Relaxed point defects in Sr2AlAsO6 (Fm-3m)

Each is one defect in a periodic cell, named by the atoms that it adds and removes. Nearby atoms may have rearranged, and its site needn't be the most stable one. Unless it was free, the lattice is the bulk crystal's, which may come from another functional.

One O vacancy (Al8As8O47Sr16), relaxed in r2SCAN:
79
Lattice="7.5438 0 -7.5438 -7.5438 -7.5438 0 0 7.5438 -7.5438" pbc="T T T"
Sr 1.843 1.909 -13.179
O 3.764 3.762 -13.244
Sr 5.692 5.667 -13.211
O -0.019 0 -13.105
O -0.007 -1.937 -11.299
Al -0.001 0 -11.286
O 1.942 0 -11.27
As 3.761 0 -11.318
O 3.764 1.843 -11.326
O -0.007 1.937 -11.299
O 1.849 3.772 -11.316
Al 3.771 3.772 -11.316
O 5.683 3.772 -11.316
As 7.535 3.772 -11.316
O 3.764 5.701 -11.305
O -1.965 0 -11.22
O -0.007 -3.755 -9.481
O 3.823 0 -9.466
O -0.007 3.755 -9.481
Sr 1.843 5.635 -9.452
Sr -1.89 -1.905 -9.449
Sr 1.906 -1.887 -9.431
O -3.89 0 -9.403
O 0.018 0 -9.38
Sr -1.89 1.905 -9.449
Sr 1.906 1.887 -9.431
Sr 5.692 1.877 -9.421
O 3.764 3.782 -9.387
O -0.019 -5.561 -7.544
As 3.761 -3.774 -7.544
O -1.965 -3.676 -7.544
Al -0.001 -3.742 -7.544
O 1.942 -3.726 -7.544
O -3.89 -1.859 -7.544
O 3.823 -1.922 -7.544
O 0.018 -1.836 -7.544
As -7.475 0 -7.544
Al -3.577 0 -7.544
O -1.798 0 -7.544
As 0.047 0 -7.544
O 1.877 0 -7.544
Al 3.812 0 -7.544
O 5.777 0 -7.544
O 0.018 1.836 -7.544
O -3.89 1.859 -7.544
O 3.823 1.922 -7.544
O -1.965 3.676 -7.544
Al -0.001 3.742 -7.544
O 1.942 3.726 -7.544
As 3.761 3.774 -7.544
O -0.019 5.561 -7.544
Sr -1.852 -5.667 -5.667
O -3.78 -3.762 -5.701
Sr 1.906 -1.887 -5.657
O -3.89 0 -5.684
O 0.018 0 -5.708
Sr 1.906 1.887 -5.657
O -0.007 -3.755 -5.606
Sr -5.701 -1.909 -5.635
Sr -1.89 -1.905 -5.639
O 3.823 0 -5.622
Sr -1.89 1.905 -5.639
O -0.007 3.755 -5.606
O -1.965 0 -3.868
O -3.78 -5.701 -3.762
O -5.694 -3.772 -3.772
Al -3.772 -3.772 -3.772
O -1.861 -3.772 -3.772
As -0.008 -3.772 -3.772
O -0.007 -1.937 -3.789
O -3.78 -1.843 -3.782
Al -0.001 0 -3.802
O 1.942 0 -3.818
As 3.761 0 -3.77
O -0.007 1.937 -3.789
O -0.019 0 -1.982
Sr -5.701 -5.635 -1.909
Sr -1.852 -1.877 -1.877
O -3.78 -3.782 -1.843
